Relaxed structures from a DFT study of gaseous Al(OiPr); name: isopropoxoaluminium

They can include metastable forms and fragments. An ion may have rearranged or come apart. Learned potentials proposed many of the starting structures.

The neutral form of Al(OiPr) (1 Al, 3 C, 7 H and 1 O atoms, singlet), relaxed in ωB97X-D3(BJ):
12
pbc="F F F"
Al -1.492 -2.485 -1.255
C 0.712 -0.373 1.097
C 0.28 -0.136 -0.344
C -0.508 1.158 -0.498
O -0.495 -1.22 -0.792
H 1.266 -1.311 1.179
H 1.35 0.441 1.449
H -0.167 -0.432 1.745
H 1.176 -0.082 -0.977
H 0.095 2.017 -0.192
H -0.811 1.298 -1.537
H -1.406 1.124 0.125

The cation of Al(OiPr) (1 Al, 3 C, 7 H and 1 O atoms, charge +1, doublet), relaxed in ωB97X-D3(BJ):
12
pbc="F F F"
Al -1.315 -2.403 -1.415
C 1.055 -0.429 0.745
C 0.205 0.044 -0.414
C -0.838 1.073 -0.033
O -0.479 -1.113 -0.982
H 1.767 -1.192 0.427
H 1.62 0.415 1.146
H 0.428 -0.828 1.547
H 0.833 0.415 -1.226
H -0.341 1.971 0.34
H -1.446 1.356 -0.894
H -1.487 0.69 0.759
